Relaxed structures from a DFT study of P on Ge's site at the perfect screw dislocation in Ge (Fd-3m)

They can include metastable forms and reference structures, such as a clean host or a free molecule. Learned potentials proposed many of the starting structures, and made any amorphous part.

The host after the guest has left (Ge576), relaxed in r2SCAN:
576
Lattice="21.2816 -19.7002 2.0054 20.7081 19.7002 -2.014 0 0 16.0607" pbc="T T T"
Ge 30.154 10.279 -0.96
Ge 13.866 6.902 -0.659
Ge 27.816 7.036 -0.705
Ge 13.869 9.36 -0.73
Ge 27.826 9.487 -0.731
Ge 16.188 10.197 -0.584
Ge 16.188 12.656 -0.562
Ge 25.485 13.594 -0.594
Ge 18.552 6.133 -0.481
Ge 25.506 6.193 -0.518
Ge 20.865 6.979 -0.46
Ge 20.856 9.439 -0.515
Ge 23.172 10.285 -0.547
Ge 23.166 12.747 -0.511
Ge 18.502 13.502 -0.484
Ge 25.508 3.734 -0.383
Ge 18.48 15.961 -0.367
Ge 23.208 2.883 -0.299
Ge 18.587 3.676 -0.332
Ge 20.786 16.817 -0.333
Ge 20.725 19.273 -0.094
Ge 27.874 -0.39 0.039
Ge 16.45 0.376 -0.028
Ge 40.823 0.396 -0.04
Ge 14.192 -0.477 0.051
Ge 5.843 0.475 0.074
Ge 36.11 3.587 0.069
Ge 32.255 3.842 0.108
Ge 25.751 -3.668 0.418
Ge 14.115 -2.94 0.376
Ge 30.091 0.55 0.357
Ge 5.721 2.923 0.358
Ge 28.068 -2.821 0.563
Ge 8.053 3.672 0.62
Ge 11.835 -3.874 0.673
Ge 8.048 6.151 0.725
Ge 11.82 -6.293 0.76
Ge 30.456 -6.967 0.863
Ge 10.359 9.422 1.004
Ge 31.306 9.57 1.048
Ge 9.461 -6.966 1.102
Ge 10.362 6.954 1.087
Ge 31.27 7.157 1.059
Ge 32.769 -6.158 1.208
Ge 12.694 10.199 1.226
Ge 32.755 -3.673 1.294
Ge 28.948 6.31 1.316
Ge 26.667 10.301 1.324
Ge 7.066 -2.77 1.439
Ge 12.759 2.796 1.404
Ge 15.052 6.104 1.399
Ge 17.364 9.393 1.439
Ge 24.344 9.472 1.447
Ge 26.669 12.767 1.365
Ge 15.002 13.505 1.411
Ge 35.079 -2.897 1.511
Ge 28.772 3.885 1.461
Ge 17.372 6.935 1.499
Ge 24.345 7.012 1.498
Ge 19.68 10.238 1.489
Ge 19.672 12.696 1.518
Ge 21.984 13.543 1.518
Ge 4.752 -3.638 1.558
Ge 15.076 3.643 1.554
Ge 22.034 6.164 1.56
Ge 21.957 16 1.643
Ge 10.76 -0.567 1.672
Ge 34.962 -0.423 1.749
Ge 19.758 2.851 1.714
Ge 26.562 2.915 1.681
Ge 22.06 3.704 1.702
Ge 26.623 0.447 1.945
Ge 37.3 0.364 1.897
Ge 17.542 -0.457 2.042
Ge 24.369 -0.411 2.016
Ge 2.297 0.437 1.965
Ge 12.976 0.369 1.966
Ge 19.843 0.397 1.993
Ge 6.982 -0.336 2.103
Ge 20.071 -16.848 2.228
Ge 37.157 2.81 2.166
Ge 22.368 -15.987 2.273
Ge 22.229 -3.709 2.309
Ge 17.596 -2.913 2.281
Ge 22.326 -13.529 2.417
Ge 19.948 -7.011 2.438
Ge 22.263 -6.166 2.449
Ge 15.288 -3.755 2.386
Ge 24.534 -2.856 2.356
Ge 4.554 3.741 2.373
Ge 15.332 -13.652 2.54
Ge 17.651 -12.786 2.459
Ge 24.639 -12.686 2.499
Ge 17.64 -10.321 2.522
Ge 24.633 -10.225 2.539
Ge 19.959 -9.472 2.476
Ge 15.299 -6.21 2.526
Ge 26.952 -6.923 2.619
Ge 10.626 -2.89 2.62
Ge 26.95 -9.381 2.681
Ge 29.301 -3.65 2.694
Ge 32.276 3.905 2.665
Ge 12.967 -9.483 2.757
Ge 12.986 -7.035 2.755
Ge 29.289 -6.124 2.81
Ge 9.211 3.009 2.752
Ge 9.111 0.6 3.039
Ge 30.08 0.644 2.995
Ge 32.459 6.303 2.984
Ge 30.138 10.34 3.114
Ge 33.975 -7.045 3.214
Ge 8.293 -6.118 3.188
Ge 11.552 6.115 3.166
Ge 8.314 -3.646 3.288
Ge 31.61 -2.876 3.335
Ge 30.057 3.066 3.341
Ge 11.561 3.644 3.312
Ge 13.864 9.4 3.288
Ge 27.819 9.514 3.33
Ge 13.875 6.933 3.361
Ge 27.805 7.057 3.369
Ge 16.188 10.218 3.418
Ge 16.177 12.68 3.429
Ge 25.483 13.581 3.412
Ge 36.263 -3.724 3.523
Ge 18.548 6.122 3.533
Ge 25.495 6.211 3.519
Ge 20.854 9.431 3.497
Ge 23.17 10.276 3.468
Ge 23.166 12.736 3.5
Ge 18.496 13.514 3.524
Ge 38.582 -2.909 3.648
Ge 3.551 -2.839 3.623
Ge 16.267 2.814 3.624
Ge 20.861 6.971 3.555
Ge 18.473 15.975 3.637
Ge 18.579 3.664 3.683
Ge 25.466 3.753 3.683
Ge 20.781 16.824 3.677
Ge 23.188 2.888 3.758
Ge 38.53 -0.45 3.864
Ge 27.959 -0.333 3.903
Ge 33.933 0.417 3.898
Ge 40.834 0.4 3.938
Ge 20.705 19.28 3.936
Ge 3.39 -0.395 3.96
Ge 21.001 -0.429 4.035
Ge 16.313 0.369 3.995
Ge 23.282 0.432 4.012
Ge 13.994 -0.491 4.102
Ge 5.646 0.459 4.051
Ge 18.798 -16.034 4.221
Ge 23.535 -16.81 4.252
Ge 18.761 -3.737 4.307
Ge 21.066 -2.883 4.285
Ge 31.746 -0.556 4.298
Ge 36.025 3.653 4.291
Ge 18.827 -13.578 4.44
Ge 21.146 -12.729 4.434
Ge 18.786 -6.195 4.44
Ge 25.739 -3.644 4.429
Ge 14.114 -2.938 4.392
Ge 5.729 2.922 4.37
Ge 33.68 2.857 4.396
Ge 25.81 -13.503 4.509
Ge 21.134 -10.267 4.486
Ge 16.472 -9.493 4.547
Ge 23.454 -9.423 4.53
Ge 16.472 -7.033 4.519
Ge 23.448 -6.96 4.482
Ge 28.054 -2.775 4.547
Ge 14.134 -12.793 4.624
Ge 25.768 -6.112 4.58
Ge 28.131 -12.686 4.687
Ge 14.156 -10.334 4.697
Ge 28.129 -10.229 4.704
Ge 11.78 -3.681 4.652
Ge 8.003 3.861 4.673
Ge 11.776 -6.158 4.767
Ge 8.005 6.28 4.755
Ge 30.464 -6.983 4.885
Ge 30.457 -9.445 4.959
Ge 31.308 7.052 5.049
Ge 10.364 9.429 5.019
Ge 10.358 6.968 5.094
Ge 31.331 9.495 5.054
Ge 9.448 -6.912 5.163
Ge 32.818 -6.288 5.209
Ge 32.824 -3.865 5.274
Ge 29.006 6.191 5.327
Ge 12.693 10.212 5.27
Ge 7.079 -2.815 5.425
Ge 15.051 6.089 5.411
Ge 17.364 9.393 5.441
Ge 26.643 10.333 5.354
Ge 26.648 12.787 5.397
Ge 15.016 13.483 5.431
Ge 35.099 -2.911 5.538
Ge 12.773 2.759 5.452
Ge 28.975 3.712 5.465
Ge 17.371 6.932 5.51
Ge 24.334 7.019 5.528
Ge 24.333 9.478 5.474
Ge 19.682 10.238 5.5
Ge 19.675 12.699 5.522
Ge 21.991 13.547 5.527
Ge 4.76 -3.66 5.56
Ge 15.087 3.622 5.575
Ge 22.024 6.17 5.583
Ge 21.967 16.008 5.648
Ge 9.081 0.55 5.679
Ge 19.741 2.853 5.74
Ge 26.666 2.927 5.678
Ge 22.038 3.712 5.739
Ge 35.175 -0.433 5.819
Ge 37.445 0.378 5.933
Ge 26.82 0.475 5.931
Ge 17.537 -0.461 6.01
Ge 6.865 -0.386 5.966
Ge 24.506 -0.393 6.027
Ge 2.298 0.435 6.023
Ge 19.819 0.398 5.985
Ge 12.86 0.325 6.132
Ge 20.005 -16.845 6.199
Ge 37.247 2.822 6.237
Ge 22.328 -15.997 6.258
Ge 22.244 -3.694 6.328
Ge 17.587 -2.915 6.288
Ge 22.324 -13.538 6.427
Ge 15.283 -3.763 6.405
Ge 24.555 -2.84 6.382
Ge 4.547 3.739 6.368
Ge 17.648 -12.759 6.474
Ge 24.64 -12.695 6.512
Ge 17.644 -10.299 6.538
Ge 19.963 -9.458 6.495
Ge 19.956 -6.999 6.457
Ge 15.3 -6.22 6.534
Ge 22.272 -6.153 6.467
Ge 15.326 -13.593 6.579
Ge 24.629 -10.236 6.551
Ge 26.947 -6.953 6.626
Ge 9.214 2.874 6.617
Ge 12.972 -9.492 6.738
Ge 26.955 -9.419 6.687
Ge 12.978 -7.032 6.718
Ge 29.268 -3.661 6.676
Ge 32.497 3.647 6.702
Ge 29.271 -6.133 6.816
Ge 10.627 -3.018 6.788
Ge 31.73 -0.605 6.939
Ge 32.518 6.121 6.922
Ge 10.729 -0.609 7.064
Ge 30.159 10.281 7.118
Ge 8.266 -6.099 7.239
Ge 31.623 -3.019 7.206
Ge 11.53 6.108 7.173
Ge 33.975 -7.031 7.278
Ge 11.519 3.635 7.294
Ge 27.822 7.047 7.335
Ge 13.87 9.36 7.296
Ge 27.826 9.497 7.314
Ge 8.272 -3.637 7.353
Ge 30.197 2.903 7.444
Ge 13.867 6.903 7.368
Ge 16.191 10.193 7.429
Ge 16.195 12.648 7.438
Ge 25.481 13.598 7.447
Ge 36.286 -3.759 7.529
Ge 25.514 6.201 7.525
Ge 20.853 9.442 7.519
Ge 23.169 10.289 7.492
Ge 23.162 12.751 7.524
Ge 18.505 13.5 7.536
Ge 3.572 -2.841 7.626
Ge 18.551 6.137 7.553
Ge 20.864 6.982 7.579
Ge 18.49 15.957 7.646
Ge 38.593 -2.916 7.669
Ge 16.281 2.823 7.656
Ge 18.584 3.679 7.712
Ge 25.531 3.743 7.688
Ge 20.794 16.816 7.686
Ge 33.877 0.332 7.813
Ge 23.226 2.891 7.76
Ge 38.554 -0.463 7.922
Ge 20.742 19.271 7.92
Ge 3.533 -0.392 7.978
Ge 20.982 -0.425 8.026
Ge 16.451 0.377 8.006
Ge 23.283 0.433 7.983
Ge 40.834 0.4 7.976
Ge 14.193 -0.477 8.085
Ge 27.858 -0.385 8.053
Ge 5.85 0.469 8.099
Ge 23.52 -16.806 8.246
Ge 18.855 -16.021 8.256
Ge 18.755 -3.73 8.319
Ge 21.061 -2.88 8.297
Ge 30.075 0.563 8.329
Ge 36.086 3.622 8.34
Ge 18.834 -13.566 8.449
Ge 21.15 -12.724 8.443
Ge 25.751 -3.665 8.446
Ge 14.117 -2.941 8.409
Ge 5.728 2.919 8.372
Ge 25.811 -13.504 8.53
Ge 21.14 -10.265 8.499
Ge 23.457 -9.423 8.543
Ge 16.464 -7.035 8.538
Ge 23.45 -6.963 8.497
Ge 18.779 -6.19 8.455
Ge 14.143 -12.779 8.65
Ge 16.471 -9.494 8.568
Ge 25.77 -6.128 8.592
Ge 28.07 -2.818 8.589
Ge 33.775 2.75 8.56
Ge 8.057 3.67 8.641
Ge 14.143 -10.31 8.718
Ge 28.125 -10.213 8.748
Ge 11.837 -3.876 8.708
Ge 28.124 -12.667 8.753
Ge 11.824 -6.296 8.796
Ge 8.048 6.148 8.752
Ge 30.461 -6.974 8.892
Ge 30.461 -9.441 8.974
Ge 31.364 6.942 9.035
Ge 10.358 9.417 9.034
Ge 10.361 6.95 9.116
Ge 31.365 9.414 9.052
Ge 9.466 -6.964 9.167
Ge 32.777 -6.176 9.238
Ge 32.784 -3.699 9.328
Ge 28.999 6.28 9.322
Ge 12.694 10.188 9.257
Ge 12.752 2.796 9.435
Ge 29.03 3.863 9.432
Ge 15.048 6.106 9.43
Ge 26.671 10.298 9.367
Ge 26.668 12.765 9.405
Ge 15.027 13.437 9.433
Ge 35.13 -2.977 9.548
Ge 7.064 -2.771 9.484
Ge 17.367 6.942 9.529
Ge 24.355 7.012 9.539
Ge 17.358 9.4 9.466
Ge 24.346 9.473 9.486
Ge 19.674 10.242 9.52
Ge 19.666 12.7 9.547
Ge 4.747 -3.635 9.594
Ge 15.067 3.644 9.587
Ge 22.041 6.166 9.597
Ge 21.978 13.547 9.55
Ge 10.757 -0.568 9.707
Ge 26.738 2.919 9.685
Ge 21.95 16.004 9.675
Ge 35.048 -0.539 9.793
Ge 19.767 2.855 9.756
Ge 22.075 3.706 9.752
Ge 37.354 0.353 9.934
Ge 24.385 -0.399 10.048
Ge 2.311 0.437 9.983
Ge 12.973 0.368 9.998
Ge 19.845 0.4 10.028
Ge 26.647 0.453 9.978
Ge 17.543 -0.457 10.075
Ge 6.978 -0.336 10.14
Ge 20.074 -16.842 10.21
Ge 37.369 2.811 10.221
Ge 22.371 -15.983 10.27
Ge 22.237 -3.702 10.339
Ge 17.595 -2.915 10.314
Ge 22.323 -13.526 10.441
Ge 15.287 -3.761 10.418
Ge 24.544 -2.847 10.386
Ge 4.567 3.742 10.384
Ge 17.657 -12.77 10.492
Ge 24.637 -12.685 10.525
Ge 19.964 -9.464 10.509
Ge 19.954 -7.004 10.469
Ge 22.268 -6.16 10.479
Ge 15.337 -13.613 10.595
Ge 17.647 -10.308 10.556
Ge 24.633 -10.225 10.566
Ge 26.955 -6.924 10.647
Ge 15.3 -6.219 10.559
Ge 26.95 -9.382 10.709
Ge 29.315 -3.655 10.717
Ge 10.623 -2.892 10.653
Ge 12.986 -9.506 10.788
Ge 12.988 -7.054 10.787
Ge 29.293 -6.129 10.837
Ge 9.203 3.008 10.782
Ge 32.623 3.596 10.869
Ge 30.11 0.595 10.969
Ge 32.57 6.073 10.974
Ge 9.107 0.6 11.074
Ge 30.188 10.226 11.129
Ge 33.979 -7.061 11.247
Ge 8.297 -6.129 11.242
Ge 11.548 6.113 11.197
Ge 8.314 -3.651 11.334
Ge 11.553 3.642 11.343
Ge 13.861 9.397 11.323
Ge 31.634 -2.897 11.355
Ge 30.25 2.99 11.362
Ge 13.871 6.931 11.394
Ge 27.85 7.016 11.391
Ge 27.843 9.477 11.353
Ge 25.477 13.583 11.444
Ge 36.317 -3.823 11.535
Ge 25.529 6.194 11.544
Ge 20.848 9.434 11.528
Ge 16.187 10.207 11.459
Ge 23.164 10.28 11.499
Ge 16.181 12.664 11.478
Ge 23.159 12.74 11.532
Ge 18.542 6.128 11.563
Ge 20.857 6.975 11.584
Ge 18.496 13.507 11.562
Ge 38.609 -2.935 11.674
Ge 3.544 -2.835 11.657
Ge 16.259 2.813 11.653
Ge 18.569 3.667 11.712
Ge 25.58 3.736 11.694
Ge 18.475 15.965 11.679
Ge 20.779 16.822 11.717
Ge 23.262 2.889 11.781
Ge 38.584 -0.478 11.887
Ge 27.987 -0.348 11.925
Ge 34.071 0.263 11.918
Ge 3.385 -0.39 11.993
Ge 16.309 0.366 12.026
Ge 23.298 0.433 12.046
Ge 40.877 0.389 11.963
Ge 20.709 19.276 11.981
Ge 13.99 -0.496 12.133
Ge 21.012 -0.425 12.066
Ge 5.641 0.464 12.084
Ge 23.555 -16.809 12.25
Ge 18.944 -16.025 12.255
Ge 18.765 -3.736 12.337
Ge 21.072 -2.881 12.315
Ge 31.803 -0.568 12.27
Ge 36.277 3.628 12.283
Ge 14.111 -2.945 12.423
Ge 5.718 2.926 12.4
Ge 18.842 -13.57 12.472
Ge 25.812 -13.503 12.534
Ge 21.156 -12.72 12.465
Ge 21.143 -10.26 12.517
Ge 23.453 -6.957 12.512
Ge 18.789 -6.194 12.472
Ge 25.746 -3.645 12.456
Ge 16.48 -9.497 12.586
Ge 23.461 -9.418 12.56
Ge 16.475 -7.037 12.553
Ge 25.773 -6.112 12.609
Ge 28.065 -2.786 12.571
Ge 34.087 2.636 12.603
Ge 14.173 -12.8 12.673
Ge 28.131 -12.688 12.715
Ge 14.166 -10.343 12.741
Ge 28.128 -10.232 12.733
Ge 11.777 -3.694 12.682
Ge 7.995 3.861 12.704
Ge 11.778 -6.175 12.794
Ge 8.001 6.28 12.785
Ge 30.461 -6.992 12.914
Ge 30.455 -9.451 12.989
Ge 31.38 6.856 13.104
Ge 10.355 6.967 13.126
Ge 10.361 9.427 13.052
Ge 31.373 9.359 13.084
Ge 9.471 -6.991 13.183
Ge 32.814 -6.306 13.24
Ge 32.826 -3.889 13.307
Ge 12.689 10.209 13.306
Ge 15.048 6.089 13.443
Ge 29.033 6.147 13.364
Ge 26.651 10.318 13.368
Ge 26.653 12.774 13.415
Ge 35.156 -3.076 13.543
Ge 7.071 -2.807 13.455
Ge 12.765 2.758 13.482
Ge 29.114 3.676 13.51
Ge 17.367 6.933 13.546
Ge 24.342 7.011 13.541
Ge 17.361 9.395 13.484
Ge 24.337 9.472 13.493
Ge 19.679 10.238 13.534
Ge 15.016 13.462 13.489
Ge 4.754 -3.657 13.593
Ge 15.08 3.621 13.604
Ge 22.029 6.168 13.602
Ge 19.672 12.699 13.562
Ge 21.987 13.548 13.562
Ge 9.076 0.552 13.714
Ge 26.762 2.909 13.717
Ge 22.049 3.709 13.739
Ge 21.962 16.008 13.688
Ge 35.284 -0.666 13.791
Ge 19.747 2.852 13.752
Ge 37.489 0.341 13.94
Ge 17.535 -0.463 14.037
Ge 6.857 -0.38 14.001
Ge 19.819 0.396 14.011
Ge 26.854 0.458 13.965
Ge 24.525 -0.394 14.058
Ge 2.298 0.435 14.063
Ge 20.131 -16.853 14.217
Ge 12.856 0.324 14.16
Ge 37.48 2.809 14.214
Ge 22.411 -15.993 14.281
Ge 17.585 -2.919 14.318
Ge 15.28 -3.769 14.436
Ge 22.25 -3.692 14.358
Ge 24.564 -2.841 14.412
Ge 4.551 3.742 14.413
Ge 22.339 -13.535 14.456
Ge 17.661 -12.763 14.519
Ge 24.649 -12.69 14.541
Ge 19.97 -9.457 14.528
Ge 19.96 -6.998 14.489
Ge 22.276 -6.152 14.497
Ge 15.347 -13.624 14.63
Ge 17.652 -10.302 14.577
Ge 24.635 -10.233 14.582
Ge 15.296 -6.228 14.565
Ge 26.959 -9.419 14.718
Ge 26.948 -6.954 14.656
Ge 29.264 -3.665 14.703
Ge 9.205 2.876 14.651
Ge 12.972 -9.507 14.769
Ge 12.972 -7.044 14.75
Ge 29.269 -6.135 14.845
Ge 10.626 -3.021 14.812
Ge 31.709 -0.596 14.907
Ge 10.727 -0.611 15.092
Ge 8.27 -6.115 15.237
Ge 31.611 -3.006 15.22
Ge 34.033 2.587 15.16
Ge 11.529 6.108 15.205
Ge 32.478 6.14 15.193
Ge 33.969 -7.034 15.317
Ge 11.514 3.635 15.327
Ge 8.273 -3.648 15.365
Ge 36.285 -3.787 15.6
Ge 33.94 0.195 15.629
Ge 38.587 -2.927 15.712
Ge 3.567 -2.839 15.661
Ge 16.283 2.822 15.679
Ge 30.049 2.921 15.689
Ge 38.544 -0.473 15.962
Ge 3.526 -0.391 16.019
Ge 23.281 0.426 16.005
Ge 20.98 -0.43 16.051
Ge 23.529 -16.807 16.301
Ge 19.02 -16.023 16.263
Ge 18.753 -3.735 16.348
Ge 21.06 -2.885 16.325
Ge 18.862 -13.573 16.481
Ge 21.167 -12.718 16.476
Ge 21.148 -10.262 16.53
Ge 23.451 -6.963 16.529
Ge 18.776 -6.196 16.485
Ge 25.813 -13.501 16.563
Ge 16.461 -9.504 16.602
Ge 23.463 -9.42 16.574
Ge 16.46 -7.041 16.569
Ge 25.77 -6.128 16.623
Ge 14.108 -12.796 16.706
Ge 28.125 -12.664 16.785
Ge 14.129 -10.32 16.752
Ge 28.125 -10.211 16.781
Ge 30.461 -9.435 17.006
